Relaxed surfaces of MoTa3S6 (P63/mcm)

Miller indices refer to the conventional cell with roughly a = 5.7 Å, c = 12.3 Å. A slab's termination, or an adsorbate's site, needn't be the most stable one. Unless it was free, the lattice is the bulk crystal's, which may come from another functional.

A (0001) slab (4 Mo, 24 S and 12 Ta atoms), relaxed in RPBE:
40
Lattice="5.7926 0 0 0 10.046 0 0 0 27.4398" pbc="T T F"
Mo 2.929 5.023 7.618
S 3.836 0 9.017
S 0.964 1.667 9.007
S 3.889 3.294 8.999
S 0.922 5.023 8.981
S 3.889 6.752 8.999
S 0.964 8.379 9.007
Ta 5.777 0 10.573
Ta 2.866 1.662 10.602
Ta 0.03 3.336 10.601
Ta 2.899 5.023 10.597
Ta 0.03 6.71 10.601
Ta 2.866 8.384 10.602
S 3.852 0 12.183
S 0.954 1.663 12.196
S 3.867 3.348 12.164
S 0.969 5.023 12.178
S 3.867 6.698 12.164
S 0.954 8.383 12.196
Mo 5.779 0 13.719
Mo 2.911 5.023 13.722
S 1.942 3.36 15.245
S 1.942 6.686 15.245
S 1.927 0 15.263
S 4.822 1.675 15.277
S 4.837 5.023 15.258
S 4.822 8.371 15.277
Ta 5.79 0 16.844
Ta 2.866 1.687 16.84
Ta 0.031 3.361 16.839
Ta 0.031 6.685 16.839
Ta 2.866 8.359 16.84
Ta 2.912 5.023 16.868
S 4.8 1.729 18.442
S 1.932 3.356 18.434
S 4.853 5.023 18.424
S 1.932 6.69 18.434
S 4.8 8.317 18.442
S 1.974 0 18.46
Mo 5.76 0 19.823

A (0001) slab with H added as an adsorbate (1 H, 8 Mo, 48 S and 24 Ta atoms, net moment 1.3 μB), relaxed in RPBE with the first 42 atoms held:
81
Lattice="-11.5851 0 0 -5.7926 -10.046 0 0 0 27.4398" pbc="T T F"
Mo -14.449 -5.023 6.368
Mo -8.656 -5.023 6.368
S -13.489 -6.752 7.749
S -7.696 -6.752 7.749
S -10.663 -5.023 7.731
S -4.87 -5.023 7.731
S -7.696 -3.294 7.749
S -1.904 -3.294 7.749
S -16.413 -8.379 7.757
S -10.621 -8.379 7.757
S -10.621 -1.667 7.757
S -4.828 -1.667 7.757
S -7.749 0 7.767
S -1.956 0 7.767
Ta -14.479 -5.023 9.347
Ta -8.686 -5.023 9.347
Ta -5.808 0 9.323
Ta -0.016 0 9.323
Ta -14.512 -8.384 9.352
Ta -8.719 -8.384 9.352
Ta -11.555 -6.71 9.351
Ta -5.762 -6.71 9.351
Ta -11.555 -3.336 9.351
Ta -5.762 -3.336 9.351
Ta -8.719 -1.662 9.352
Ta -2.927 -1.662 9.352
S -10.631 -8.383 10.946
S -4.838 -8.383 10.946
S -13.51 -6.698 10.914
S -7.718 -6.698 10.914
S -10.616 -5.023 10.928
S -4.823 -5.023 10.928
S -13.51 -3.348 10.914
S -7.718 -3.348 10.914
S -10.631 -1.663 10.946
S -4.838 -1.663 10.946
S -7.733 0 10.933
S -1.941 0 10.933
Mo -14.467 -5.023 12.472
Mo -8.675 -5.023 12.472
Mo -5.807 0 12.469
Mo -0.014 0 12.469
S -12.556 -8.37 14.03
S -6.765 -8.366 14.019
S -15.433 -6.688 14.002
S -9.644 -6.685 13.997
S -12.54 -5.026 14.013
S -6.747 -5.02 14.013
S -9.641 -3.358 14.002
S -3.852 -3.361 13.997
S -6.763 -1.676 14.03
S -0.972 -1.68 14.02
S -9.652 0 14.001
S -3.867 0 14.006
Ta -14.515 -8.367 15.592
Ta -8.722 -8.364 15.589
Ta -11.553 -6.689 15.595
Ta -5.759 -6.686 15.594
Ta -14.465 -5.02 15.624
Ta -8.672 -5.026 15.624
Ta -11.551 -3.36 15.594
Ta -5.761 -3.357 15.595
Ta -8.722 -1.679 15.592
Ta -2.93 -1.682 15.589
Ta -5.796 0 15.595
Ta 0 0 15.579
S -12.583 -8.325 17.197
S -6.781 -8.344 17.176
S -9.651 -6.695 17.187
S -3.858 -6.692 17.186
S -12.523 -5.023 17.177
S -6.731 -5.023 17.177
S -9.651 -3.355 17.186
S -3.858 -3.351 17.187
S -6.791 -1.721 17.197
S -0.988 -1.702 17.176
S -9.648 0 17.212
S -3.82 0 17.207
Mo -5.819 0 18.574
Mo -0.163 0 18.62
H -6.938 -10.043 20.074
